Relaxed surfaces of Nb6O13Ba4 (P4mm)

Miller indices refer to the conventional cell with roughly a = 4.1 Å, c = 19.1 Å. A slab's termination, or an adsorbate's site, needn't be the most stable one. Unless it was free, the lattice is the bulk crystal's, which may come from another functional.

A (001) slab (4 Ba, 6 Nb and 13 O atoms), relaxed in r2SCAN with the first 10 atoms held:
23
Lattice="4.0826 0 0 0 4.0826 0 0 0 33.208" pbc="T T F"
Ba 2.041 2.041 12.845
O 0 0 12.937
Nb 0 0 14.938
O 2.041 0 14.953
O 0 2.041 14.953
O 0 0 16.974
Ba 2.041 2.041 17.001
Nb 0 0 19.046
O 2.041 0 19.048
O 0 2.041 19.048
O 2.041 2.041 8.082
Nb 2.041 0 8.765
Nb 0 2.041 8.765
Nb 0 0 10.682
O 2.041 0 10.853
O 0 2.041 10.853
O 0 0 21.129
Ba 2.041 2.041 21.084
Nb 0 0 23.177
O 2.041 0 23.175
O 0 2.041 23.175
Ba 2.041 2.041 25.14
O 0 0 25.151

A (001) slab (12 Ba, 18 Nb and 39 O atoms), relaxed in r2SCAN with the first 23 atoms held:
69
Lattice="4.0826 0 0 0 20.2344 0 0 0 26.0066" pbc="T T F"
Nb 0 0.472 11.983
O 0 2.58 11.983
Ba 2.041 4.566 11.983
O 0 6.674 11.983
Ba 2.041 8.722 11.983
O 0 10.769 11.983
Ba 2.041 12.818 11.983
O 0 14.883 11.983
Ba 2.041 17.029 11.983
O 2.041 19.855 11.983
Nb 2.041 0.472 14.024
Nb 0 2.413 14.024
O 2.041 2.58 14.024
O 0 4.658 14.024
Nb 0 6.659 14.024
O 2.041 6.674 14.024
O 0 8.695 14.024
Nb 0 10.767 14.024
O 2.041 10.769 14.024
O 0 12.842 14.024
Nb 0 14.909 14.024
O 2.041 14.883 14.024
O 0 16.837 14.024
O 0 2.491 7.786
O 0 6.705 7.942
O 2.041 0.003 7.98
Ba 2.041 4.497 7.961
Ba 2.041 8.708 7.963
O 0 10.762 7.964
Ba 2.041 12.87 7.97
O 0 14.745 7.978
Nb 0 0.525 8.054
Ba 2.041 17.354 8.141
Nb 0 2.406 9.921
O 2.041 2.592 9.892
O 0 4.629 9.858
Nb 0 6.646 9.897
O 2.041 6.648 9.916
O 0 8.7 9.928
Nb 0 10.772 9.921
O 2.041 10.767 9.935
Nb 0 14.927 9.882
O 2.041 14.905 9.932
Nb 2.041 0.495 9.993
O 0 12.82 9.959
O 0 16.857 9.958
O 2.041 19.624 15.899
Nb 0 0.569 16.062
O 0 2.667 16.098
Ba 2.041 4.548 16.121
O 0 6.683 16.075
Ba 2.041 8.69 16.118
O 0 10.72 16.084
Ba 2.041 12.768 16.105
O 0 14.732 16.058
Ba 2.041 16.985 16.205
Nb 2.041 0.514 17.825
Nb 0 6.626 18
Nb 0 10.705 18.016
Nb 0 14.796 17.985
O 0 16.634 17.956
Nb 0 2.465 18.076
O 0 4.683 18.088
O 2.041 6.661 18.062
O 0 8.667 18.108
O 2.041 10.689 18.083
O 0 12.695 18.107
O 2.041 14.706 18.063
O 2.041 2.505 18.363
